Relaxed structures: I-42d CuBSe2(103) on P42/nmc ZrO2(100)

2 cells of CuBSe2(103) on 5 of ZrO2(100), with [010] along [001]; the film is strained by −1.4% and −3.0% in the plane and +1.7% along its normal. The learned potential PET-MAD placed the film on the substrate, for up to three pairs of terminations. DFT then relaxed up to 6 Å on each side of the interface, with the rest of the substrate held and the rest of the film rigid, and the same atoms of each slab alone.

The interface (28 B, 28 Cu, 110 O, 56 Se and 55 Zr atoms), relaxed in r2SCAN+rVV10:
277
Lattice="0 5.2012 0 -17.9792 0 0 0 0 53.76" pbc="T T F"
O -16.182 0.977 7.041
O -12.586 0.977 7.041
O -8.991 0.977 7.041
O -5.395 0.977 7.041
O -1.799 0.977 7.041
O -16.182 3.428 7.096
O -12.586 3.428 7.096
O -8.99 3.428 7.096
O -5.395 3.428 7.096
O -1.799 3.428 7.096
Zr -14.384 2.107 7.381
Zr -10.788 2.107 7.381
Zr -7.192 2.107 7.381
Zr -3.596 2.107 7.381
Zr 0 2.107 7.381
Zr -16.181 4.759 8.646
Zr -12.585 4.759 8.646
Zr -8.989 4.759 8.646
Zr -5.393 4.759 8.646
Zr -1.797 4.759 8.646
O -14.382 0.749 8.9
O -10.786 0.749 8.9
O -7.19 0.749 8.9
O -3.594 0.749 8.9
O 0.001 0.749 8.9
O -14.385 3.389 8.934
O -10.789 3.389 8.934
O -7.193 3.389 8.934
O -3.597 3.389 8.934
O -0.001 3.389 8.934
O -16.184 4.185 10.71
O -12.588 4.185 10.71
O -8.992 4.185 10.71
O -5.396 4.185 10.71
O -1.8 4.185 10.71
O -16.181 1.598 10.865
O -12.585 1.598 10.865
O -8.989 1.598 10.865
O -5.393 1.598 10.865
O -1.797 1.598 10.865
Zr -17.977 2.546 10.868
Zr -14.381 2.546 10.868
Zr -10.785 2.546 10.868
Zr -7.189 2.546 10.868
Zr -3.593 2.546 10.868
Zr -16.181 0 12.552
Zr -12.585 0 12.552
Zr -8.99 0 12.552
Zr -5.394 0 12.552
Zr -1.798 0 12.552
O -14.383 1.041 12.552
O -10.787 1.041 12.552
O -7.192 1.041 12.552
O -3.596 1.041 12.552
O 0 1.041 12.552
O -14.383 3.642 12.552
O -10.787 3.642 12.552
O -7.192 3.642 12.552
O -3.596 3.642 12.552
O 0 3.642 12.552
O -16.181 1.559 14.35
O -12.585 1.559 14.35
O -8.99 1.559 14.35
O -5.394 1.559 14.35
O -1.798 1.559 14.35
Zr -14.383 2.601 14.35
Zr -10.787 2.601 14.35
Zr -7.192 2.601 14.35
Zr -3.596 2.601 14.35
Zr 0 2.601 14.35
O -16.181 4.16 14.35
O -12.585 4.16 14.35
O -8.99 4.16 14.35
O -5.394 4.16 14.35
O -1.798 4.16 14.35
Zr -16.181 0 16.148
Zr -12.585 0 16.148
Zr -8.99 0 16.148
Zr -5.394 0 16.148
Zr -1.798 0 16.148
O -14.383 1.041 16.148
O -10.787 1.041 16.148
O -7.192 1.041 16.148
O -3.596 1.041 16.148
O 0 1.041 16.148
O -14.383 3.642 16.148
O -10.787 3.642 16.148
O -7.192 3.642 16.148
O -3.596 3.642 16.148
O 0 3.642 16.148
O -16.181 1.559 17.946
O -12.585 1.559 17.946
O -8.99 1.559 17.946
O -5.394 1.559 17.946
O -1.798 1.559 17.946
Zr -14.383 2.601 17.946
Zr -10.787 2.601 17.946
Zr -7.192 2.601 17.946
Zr -3.596 2.601 17.946
Zr 0 2.601 17.946
O -16.181 4.16 17.946
O -12.585 4.16 17.946
O -8.99 4.16 17.946
O -5.394 4.16 17.946
O -1.798 4.16 17.946
Zr -16.181 0 19.744
Zr -12.585 0 19.744
Zr -8.99 0 19.744
Zr -5.394 0 19.744
Zr -1.798 0 19.744
O -14.383 1.041 19.744
O -10.787 1.041 19.744
O -7.192 1.041 19.744
O -3.596 1.041 19.744
O 0 1.041 19.744
O -14.383 3.642 19.744
O -10.787 3.642 19.744
O -7.192 3.642 19.744
O -3.596 3.642 19.744
O 0 3.642 19.744
O -16.194 1.597 21.422
O -12.592 1.532 21.522
O -8.962 1.579 21.459
O -5.365 1.572 21.535
O -1.807 1.599 21.492
Zr -14.392 2.547 21.454
Zr -10.769 2.539 21.452
Zr 0.002 2.55 21.459
Zr -7.176 2.553 21.462
Zr -3.596 2.603 21.52
O -12.602 4.136 21.505
O -9.022 4.177 21.535
O -16.15 4.186 21.567
O -5.347 4.19 21.589
O -1.842 4.186 21.616
O -10.751 0.933 23.243
O -14.44 0.904 23.303
O -17.913 3.491 23.33
O -14.317 3.52 23.331
O -10.835 3.567 23.283
O -7.224 3.575 23.251
O -17.949 0.881 23.383
O -7.162 0.994 23.388
Zr -12.569 4.997 23.395
O -3.531 0.855 23.504
O -3.69 3.482 23.506
Zr -8.963 5 23.508
Zr -5.428 5.034 23.544
Zr -16.159 4.888 23.572
Zr -1.765 4.905 23.595
O -12.562 1.241 24.932
Zr -14.401 2.261 24.913
Zr -10.748 2.335 24.861
Zr -17.871 2.268 24.953
Zr -7.271 2.473 24.956
O -9.037 1.23 25.072
Zr -3.336 2.248 25.104
O -16.114 3.583 25.132
O -1.664 3.581 25.125
O -9.039 3.72 25.095
O -16.123 1.104 25.222
O -12.555 3.713 25.174
O -1.663 1.096 25.306
O -5.34 1.512 25.292
O -5.971 4.102 25.273
Cu -4.996 0.131 26.628
Cu -12.331 4.812 26.622
Se -3.504 3.863 27.573
Se -12.711 1.501 27.778
Se -8.759 1.877 27.925
Se -17.752 4.34 27.874
Cu -10.874 2.884 28.164
Cu -1.825 0.107 28.313
Se -5.684 1.872 28.849
Se -14.627 4.487 28.846
B -16.462 5.079 29.142
B -7.467 2.632 29.16
B -4.04 3.045 29.36
B -13.072 0.524 29.512
Se -2.449 1.768 29.834
Cu -9.513 0.651 29.852
Cu -0.521 3.26 29.858
Se -11.468 4.426 29.891
Se -16.898 1.414 30.395
Se -7.886 4.097 30.447
Cu -15.292 3.148 30.646
Cu -6.216 0.547 30.706
Se -4.32 4.353 30.966
Se -13.364 1.799 31.084
B -2.762 0.455 31.438
B -11.763 3.072 31.465
Se -10.05 1.962 31.781
Se -1.063 4.547 31.794
B -17.354 0.475 32.18
B -8.362 3.081 32.193
Se -6.827 1.766 32.638
Se -15.832 4.348 32.625
Cu -13.92 0.459 32.902
Cu -4.901 3.099 32.852
Se -3.225 1.507 33.211
Se -12.215 4.108 33.211
Cu -10.54 0.51 33.569
Cu -1.55 3.11 33.569
Se -17.623 1.76 33.766
Se -8.633 4.361 33.766
B -7.116 0.465 34.255
B -16.106 3.066 34.255
Se -14.402 1.981 34.603
Se -5.413 4.581 34.603
B -3.711 0.468 34.956
B -12.701 3.069 34.956
Se -11.186 1.762 35.446
Se -2.197 4.362 35.446
Cu -0.283 0.504 35.642
Cu -9.272 3.105 35.642
Se -7.595 1.507 36.001
Se -16.584 4.108 36.001
Cu -14.91 0.51 36.359
Cu -5.92 3.11 36.359
Se -4.013 1.76 36.556
Se -13.003 4.361 36.556
B -11.486 0.465 37.045
B -2.496 3.066 37.045
Se -0.793 1.981 37.392
Se -9.782 4.581 37.392
B -8.081 0.468 37.746
B -17.07 3.069 37.746
Se -15.556 1.762 38.236
Se -6.566 4.362 38.236
Cu -4.652 0.504 38.432
Cu -13.642 3.105 38.432
Se -11.964 1.507 38.791
Se -2.975 4.108 38.791
Cu -1.3 0.51 39.149
Cu -10.29 3.11 39.149
Se -8.383 1.76 39.346
Se -17.372 4.361 39.346
B -15.855 0.465 39.834
B -6.866 3.066 39.834
Se -5.162 1.981 40.182
Se -14.152 4.581 40.182
B -12.45 0.468 40.535
B -3.461 3.069 40.535
Se -1.946 1.762 41.025
Se -10.936 4.362 41.025
Cu -9.018 0.507 41.207
Cu -0.029 3.108 41.207
Se -16.354 1.501 41.574
Se -7.365 4.101 41.574
Cu -5.673 0.488 41.94
Cu -14.662 3.089 41.94
Se -12.74 1.762 42.149
Se -3.75 4.363 42.149
B -2.23 0.481 42.604
B -11.219 3.081 42.604
Se -9.542 1.932 42.978
Se -0.553 4.532 42.978
B -16.882 0.455 43.313
B -7.892 3.056 43.313
Se -6.239 1.835 43.782
Se -15.228 4.435 43.782
Cu -13.316 0.575 44.12
Cu -4.327 3.176 44.12
Se -2.665 1.492 44.344
Se -11.655 4.093 44.344
B -6.399 0.19 44.838
B -15.389 2.791 44.838
Cu -9.993 0.605 44.895
Cu -1.004 3.206 44.895
Se -17.057 1.723 44.954
Se -8.068 4.323 44.954
B -3.036 0.025 45.687
B -12.025 2.626 45.687
Se -13.928 2.024 45.947
Se -4.938 4.625 45.947
Se -10.737 1.808 46.788
Se -1.748 4.409 46.788

The strained slab of I-42d CuBSe2(103) alone (28 B, 28 Cu and 56 Se atoms), relaxed in r2SCAN+rVV10:
112
Lattice="0 5.2012 0 -17.9792 0 0 0 0 33.6" pbc="T T F"
Se -12.516 1.079 7.135
Se -3.527 3.681 7.135
Cu -4.796 0.292 7.459
Se -8.78 1.817 7.499
Cu -13.778 2.896 7.459
Se -17.766 4.415 7.501
Cu -10.944 2.589 8.009
Cu -1.949 5.185 8.011
Se -5.713 1.923 8.708
Se -14.7 4.523 8.709
B -16.558 0.009 8.751
B -7.572 2.609 8.752
B -12.941 0.455 9.031
B -3.953 3.055 9.031
Cu -9.491 0.699 9.495
Se -2.41 1.734 9.513
Cu -0.505 3.297 9.495
Se -11.398 4.337 9.514
Se -16.9 1.461 10.096
Se -7.911 4.062 10.096
Cu -6.179 0.413 10.453
Cu -15.168 3.013 10.454
Se -13.228 1.716 10.667
Se -4.239 4.316 10.667
B -2.712 0.438 11.13
B -11.701 3.04 11.13
Se -10.007 1.919 11.475
Se -1.018 4.52 11.474
B -17.317 0.44 11.863
B -8.327 3.041 11.863
Se -6.791 1.726 12.319
Se -15.78 4.327 12.319
Cu -13.86 0.464 12.536
Cu -4.871 3.064 12.536
Se -3.191 1.472 12.887
Se -12.181 4.072 12.887
Cu -10.506 0.474 13.246
Cu -1.517 3.075 13.246
Se -17.589 1.725 13.442
Se -8.6 4.325 13.442
B -7.083 0.43 13.931
B -16.072 3.03 13.931
Se -14.369 1.945 14.279
Se -5.379 4.546 14.279
B -3.677 0.433 14.632
B -12.667 3.033 14.632
Se -11.152 1.726 15.122
Se -2.163 4.327 15.122
Cu -0.249 0.469 15.319
Cu -9.238 3.069 15.319
Se -7.561 1.472 15.677
Se -16.551 4.072 15.677
Cu -14.876 0.474 16.035
Cu -5.886 3.075 16.035
Se -3.979 1.725 16.232
Se -12.969 4.325 16.232
B -11.452 0.43 16.721
B -2.462 3.03 16.721
Se -0.759 1.945 17.069
Se -9.748 4.546 17.069
B -8.047 0.433 17.422
B -17.037 3.033 17.422
Se -15.522 1.726 17.912
Se -6.532 4.327 17.912
Cu -4.618 0.469 18.109
Cu -13.608 3.069 18.109
Se -11.931 1.472 18.467
Se -2.941 4.072 18.467
Cu -1.266 0.474 18.825
Cu -10.256 3.075 18.825
Se -8.349 1.725 19.022
Se -17.339 4.325 19.022
B -15.822 0.43 19.511
B -6.832 3.03 19.511
Se -5.128 1.945 19.859
Se -14.118 4.546 19.859
B -12.416 0.433 20.212
B -3.427 3.033 20.212
Se -1.912 1.726 20.702
Se -10.902 4.327 20.702
Cu -8.985 0.471 20.884
Cu -17.974 3.072 20.884
Se -16.321 1.465 21.25
Se -7.331 4.066 21.25
Cu -5.639 0.453 21.616
Cu -14.629 3.053 21.616
Se -12.706 1.727 21.826
Se -3.716 4.327 21.826
B -2.196 0.445 22.28
B -11.185 3.046 22.28
Se -9.508 1.896 22.655
Se -0.519 4.497 22.655
B -16.848 0.42 22.989
B -7.858 3.02 22.989
Se -6.205 1.799 23.458
Se -15.194 4.4 23.458
Cu -13.283 0.54 23.797
Cu -4.293 3.14 23.797
Se -2.631 1.457 24.02
Se -11.621 4.057 24.02
B -6.365 0.155 24.514
B -15.355 2.756 24.514
Cu -9.959 0.57 24.572
Se -17.023 1.687 24.63
Cu -0.97 3.17 24.572
Se -8.034 4.288 24.63
B -11.992 2.59 25.364
B -3.002 5.191 25.364
Se -13.894 1.989 25.624
Se -4.904 4.59 25.624
Se -10.703 1.773 26.465
Se -1.714 4.373 26.465

The interface (28 B, 28 Cu, 110 O, 56 Se and 55 Zr atoms), relaxed in r2SCAN+rVV10:
277
Lattice="0 5.2012 0 -17.9792 0 0 0 0 53.76" pbc="T T F"
O -16.182 0.977 7.029
O -12.586 0.977 7.029
O -8.991 0.977 7.029
O -5.395 0.977 7.029
O -1.799 0.977 7.029
O -16.182 3.428 7.084
O -12.586 3.428 7.084
O -8.99 3.428 7.084
O -5.395 3.428 7.084
O -1.799 3.428 7.084
Zr -14.384 2.107 7.368
Zr -10.788 2.107 7.368
Zr -7.192 2.107 7.368
Zr -3.596 2.107 7.368
Zr 0 2.107 7.368
Zr -16.181 4.759 8.634
Zr -12.585 4.759 8.634
Zr -8.989 4.759 8.634
Zr -5.393 4.759 8.634
Zr -1.797 4.759 8.634
O -14.382 0.749 8.888
O -10.786 0.749 8.888
O -7.19 0.749 8.888
O -3.594 0.749 8.888
O 0.001 0.749 8.888
O -14.385 3.389 8.921
O -10.789 3.389 8.921
O -7.193 3.389 8.921
O -3.597 3.389 8.921
O -0.001 3.389 8.921
O -16.184 4.185 10.698
O -12.588 4.185 10.698
O -8.992 4.185 10.698
O -5.396 4.185 10.698
O -1.8 4.185 10.698
O -16.181 1.598 10.852
O -12.585 1.598 10.852
O -8.989 1.598 10.852
O -5.393 1.598 10.852
O -1.797 1.598 10.852
Zr -17.977 2.546 10.855
Zr -14.381 2.546 10.855
Zr -10.785 2.546 10.855
Zr -7.189 2.546 10.855
Zr -3.593 2.546 10.855
Zr -16.181 0 12.54
Zr -12.585 0 12.54
Zr -8.99 0 12.54
Zr -5.394 0 12.54
Zr -1.798 0 12.54
O -14.383 1.041 12.54
O -10.787 1.041 12.54
O -7.192 1.041 12.54
O -3.596 1.041 12.54
O 0 1.041 12.54
O -14.383 3.642 12.54
O -10.787 3.642 12.54
O -7.192 3.642 12.54
O -3.596 3.642 12.54
O 0 3.642 12.54
O -16.181 1.559 14.337
O -12.585 1.559 14.337
O -8.99 1.559 14.337
O -5.394 1.559 14.337
O -1.798 1.559 14.337
Zr -14.383 2.601 14.337
Zr -10.787 2.601 14.337
Zr -7.192 2.601 14.337
Zr -3.596 2.601 14.337
Zr 0 2.601 14.337
O -16.181 4.16 14.337
O -12.585 4.16 14.337
O -8.99 4.16 14.337
O -5.394 4.16 14.337
O -1.798 4.16 14.337
Zr -16.181 0 16.135
Zr -12.585 0 16.135
Zr -8.99 0 16.135
Zr -5.394 0 16.135
Zr -1.798 0 16.135
O -14.383 1.041 16.135
O -10.787 1.041 16.135
O -7.192 1.041 16.135
O -3.596 1.041 16.135
O 0 1.041 16.135
O -14.383 3.642 16.135
O -10.787 3.642 16.135
O -7.192 3.642 16.135
O -3.596 3.642 16.135
O 0 3.642 16.135
O -16.181 1.559 17.933
O -12.585 1.559 17.933
O -8.99 1.559 17.933
O -5.394 1.559 17.933
O -1.798 1.559 17.933
Zr -14.383 2.601 17.933
Zr -10.787 2.601 17.933
Zr -7.192 2.601 17.933
Zr -3.596 2.601 17.933
Zr 0 2.601 17.933
O -16.181 4.16 17.933
O -12.585 4.16 17.933
O -8.99 4.16 17.933
O -5.394 4.16 17.933
O -1.798 4.16 17.933
Zr -16.181 0 19.731
Zr -12.585 0 19.731
Zr -8.99 0 19.731
Zr -5.394 0 19.731
Zr -1.798 0 19.731
O -14.383 1.041 19.731
O -10.787 1.041 19.731
O -7.192 1.041 19.731
O -3.596 1.041 19.731
O 0 1.041 19.731
O -14.383 3.642 19.731
O -10.787 3.642 19.731
O -7.192 3.642 19.731
O -3.596 3.642 19.731
O 0 3.642 19.731
O -12.583 1.6 21.434
O -8.987 1.591 21.438
O -5.398 1.586 21.436
O -1.795 1.598 21.41
Zr -3.597 2.543 21.424
Zr -0.005 2.544 21.42
Zr -14.376 2.556 21.439
Zr -10.779 2.551 21.429
Zr -7.19 2.552 21.435
O -16.175 1.584 21.457
O -16.17 4.177 21.565
O -12.595 4.193 21.575
O -8.985 4.181 21.573
O -5.391 4.17 21.566
O -1.804 4.188 21.556
O -3.571 0.803 23.324
O -0.005 0.822 23.342
O -3.568 3.441 23.339
O -10.788 3.452 23.339
O -0.038 3.456 23.311
O -14.37 0.831 23.386
O -10.79 0.816 23.372
O -7.185 0.783 23.384
O -7.186 3.431 23.364
O -14.374 3.461 23.363
Zr -12.584 4.83 23.616
Zr -8.982 4.804 23.624
Zr -5.379 4.79 23.604
Zr -1.795 4.799 23.607
Zr -16.184 4.862 23.565
Zr -7.163 2.134 24.924
Zr -3.578 2.138 24.878
Zr -14.38 2.196 24.931
Zr -10.769 2.178 24.894
Zr -0.012 2.182 24.871
O -16.255 3.522 25.086
O -8.998 1.013 25.229
O -5.336 0.994 25.174
O -1.789 1.004 25.212
O -16.181 1.066 25.22
O -12.563 3.513 25.176
O -9.011 3.477 25.174
O -5.354 3.461 25.162
O -1.778 3.476 25.191
O -12.591 1.046 25.255
Se -15.298 4.044 27.578
Se -6.992 2.091 27.782
Se -12.197 4.785 28.092
Se -3.564 2.116 28.15
B -5.423 2.744 28.605
B -14.101 5.035 28.678
Se -0.414 1.681 29.191
B -2.067 2.791 29.329
Cu -16.472 3.049 29.341
Se -9.273 4.348 29.281
B -10.9 0.281 29.39
Cu -7.383 0.523 29.495
Se -14.635 1.423 29.861
Cu -13.073 3.387 29.868
Cu -3.992 0.735 30.043
Se -5.634 4.185 29.985
Se -11.152 1.934 30.422
Se -2.169 4.444 30.398
B -0.496 0.441 30.884
B -9.489 3.113 30.934
Se -16.814 4.536 31.197
Se -7.829 2.005 31.302
B -15.123 0.488 31.611
B -6.156 3.139 31.682
Se -13.609 4.356 32.036
Se -4.625 1.801 32.083
Cu -11.703 0.532 32.218
Cu -2.675 3.106 32.245
Se -0.993 1.507 32.614
Se -10.006 4.158 32.651
Cu -8.326 0.519 33.015
Cu -17.314 3.123 32.987
Se -15.405 1.772 33.214
Se -6.42 4.405 33.261
B -4.87 0.475 33.679
B -13.86 3.075 33.679
Se -12.156 1.99 34.027
Se -3.167 4.591 34.027
B -1.465 0.477 34.38
B -10.455 3.078 34.38
Se -8.94 1.771 34.87
Se -17.93 4.371 34.87
Cu -16.016 0.514 35.067
Cu -7.026 3.114 35.067
Se -5.349 1.516 35.425
Se -14.338 4.117 35.425
Cu -12.664 0.519 35.783
Cu -3.674 3.12 35.783
Se -1.767 1.769 35.98
Se -10.757 4.37 35.98
B -9.24 0.475 36.469
B -0.25 3.075 36.469
Se -16.526 1.99 36.817
Se -7.536 4.591 36.817
B -5.835 0.477 37.17
B -14.824 3.078 37.17
Se -13.31 1.771 37.66
Se -4.32 4.371 37.66
Cu -2.406 0.514 37.857
Cu -11.396 3.114 37.857
Se -9.718 1.516 38.215
Se -0.729 4.117 38.215
Cu -17.033 0.519 38.573
Cu -8.044 3.12 38.573
Se -6.137 1.769 38.77
Se -15.126 4.37 38.77
B -13.609 0.475 39.259
B -4.62 3.075 39.259
Se -2.916 1.99 39.607
Se -11.906 4.591 39.607
B -10.204 0.477 39.96
B -1.215 3.078 39.96
Se -17.679 1.771 40.45
Se -8.69 4.371 40.45
Cu -6.776 0.514 40.647
Cu -15.765 3.114 40.647
Se -14.088 1.516 41.005
Se -5.098 4.117 41.005
Cu -3.424 0.519 41.363
Cu -12.413 3.12 41.363
Se -10.502 1.77 41.561
Se -1.513 4.371 41.561
B -17.953 0.475 42.023
B -8.963 3.075 42.023
Se -7.286 1.963 42.409
Se -16.275 4.563 42.409
B -14.592 0.492 42.758
B -5.602 3.093 42.758
Se -4.081 1.761 43.228
Se -13.071 4.362 43.228
Cu -11.121 0.444 43.404
Cu -2.132 3.044 43.404
Se -0.404 1.507 43.78
Se -9.393 4.107 43.78
Cu -7.822 0.734 44.383
Se -14.907 1.78 44.374
Cu -16.812 3.334 44.383
Se -5.917 4.38 44.374
B -4.364 0.485 44.861
B -13.353 3.085 44.861
B -0.742 0.082 45.152
Se -11.582 1.954 45.151
B -9.732 2.682 45.152
Se -2.593 4.555 45.151
Cu -15.333 0.036 45.883
Cu -6.343 2.637 45.883
Cu -12.491 0.34 46.449
Se -8.511 1.873 46.376
Cu -3.501 2.94 46.449
Se -17.501 4.473 46.376
Se -4.778 1.135 46.756
Se -13.768 3.736 46.756

The strained slab of I-42d CuBSe2(103) alone (28 B, 28 Cu and 56 Se atoms), relaxed in r2SCAN+rVV10:
112
Lattice="0 5.2012 0 -17.9792 0 0 0 0 33.6" pbc="T T F"
Se -6.573 1.777 7.129
Se -15.563 4.378 7.129
Se -3.394 2.05 7.96
Se -12.383 4.651 7.96
B -5.312 2.588 8.268
B -14.302 5.188 8.268
Cu -7.365 0.621 9.029
Se -0.294 1.739 8.978
Cu -16.355 3.222 9.029
Se -9.284 4.34 8.978
B -10.952 0.208 9.121
B -1.962 2.809 9.121
Se -14.681 1.494 9.586
Se -5.692 4.094 9.586
Cu -4.05 0.612 9.767
Cu -13.04 3.213 9.767
Se -11.11 1.876 10.134
Se -2.12 4.476 10.134
B -0.46 0.476 10.624
B -9.449 3.076 10.624
Se -7.795 1.957 10.949
Se -16.785 4.558 10.949
B -15.115 0.514 11.34
B -6.125 3.115 11.34
Se -4.6 1.78 11.771
Se -13.59 4.381 11.771
Cu -11.658 0.511 11.952
Cu -2.669 3.111 11.952
Se -0.978 1.523 12.349
Se -9.967 4.124 12.349
Cu -8.306 0.523 12.711
Cu -17.296 3.123 12.711
Se -15.391 1.784 12.939
Se -6.401 4.384 12.939
B -4.861 0.473 13.388
B -13.851 3.074 13.388
Se -12.147 1.988 13.736
Se -3.158 4.589 13.736
B -1.456 0.476 14.089
B -10.446 3.076 14.089
Se -8.931 1.769 14.579
Se -17.921 4.37 14.579
Cu -16.007 0.512 14.775
Cu -7.017 3.113 14.775
Se -5.34 1.515 15.134
Se -14.329 4.115 15.134
Cu -12.655 0.517 15.492
Cu -3.665 3.118 15.492
Se -1.758 1.768 15.689
Se -10.748 4.368 15.689
B -9.231 0.473 16.178
B -0.241 3.074 16.178
Se -16.517 1.988 16.526
Se -7.527 4.589 16.526
B -5.826 0.476 16.879
B -14.815 3.076 16.879
Se -13.301 1.769 17.369
Se -4.311 4.37 17.369
Cu -2.397 0.512 17.565
Cu -11.387 3.113 17.565
Se -9.709 1.515 17.924
Se -0.72 4.115 17.924
Cu -17.024 0.517 18.282
Cu -8.035 3.118 18.282
Se -6.128 1.768 18.479
Se -15.117 4.368 18.479
B -13.6 0.473 18.968
B -4.611 3.074 18.968
Se -2.907 1.988 19.315
Se -11.897 4.589 19.315
B -10.195 0.476 19.669
B -1.206 3.076 19.669
Se -17.67 1.769 20.159
Se -8.681 4.37 20.159
Cu -6.767 0.512 20.355
Cu -15.756 3.113 20.355
Se -14.079 1.515 20.714
Se -5.089 4.115 20.714
Cu -3.414 0.517 21.072
Cu -12.404 3.118 21.072
Se -10.493 1.769 21.269
Se -1.504 4.369 21.269
B -17.944 0.473 21.732
B -8.954 3.074 21.732
Se -7.277 1.961 22.118
Se -16.266 4.562 22.118
B -14.583 0.49 22.467
B -5.593 3.091 22.467
Se -4.072 1.76 22.936
Se -13.062 4.36 22.936
Cu -11.112 0.442 23.112
Cu -2.123 3.042 23.112
Se -0.395 1.505 23.488
Se -9.384 4.106 23.488
Cu -7.814 0.732 24.091
Se -14.898 1.778 24.082
Cu -16.803 3.332 24.091
Se -5.908 4.378 24.082
B -4.355 0.483 24.57
B -13.344 3.084 24.57
B -0.733 0.08 24.861
Se -11.573 1.952 24.859
B -9.723 2.681 24.861
Se -2.584 4.553 24.859
Cu -15.324 0.035 25.591
Cu -6.334 2.635 25.591
Se -8.502 1.871 26.084
Se -17.492 4.472 26.084
Cu -12.482 0.338 26.158
Cu -3.492 2.939 26.158
Se -4.769 1.134 26.464
Se -13.759 3.734 26.464
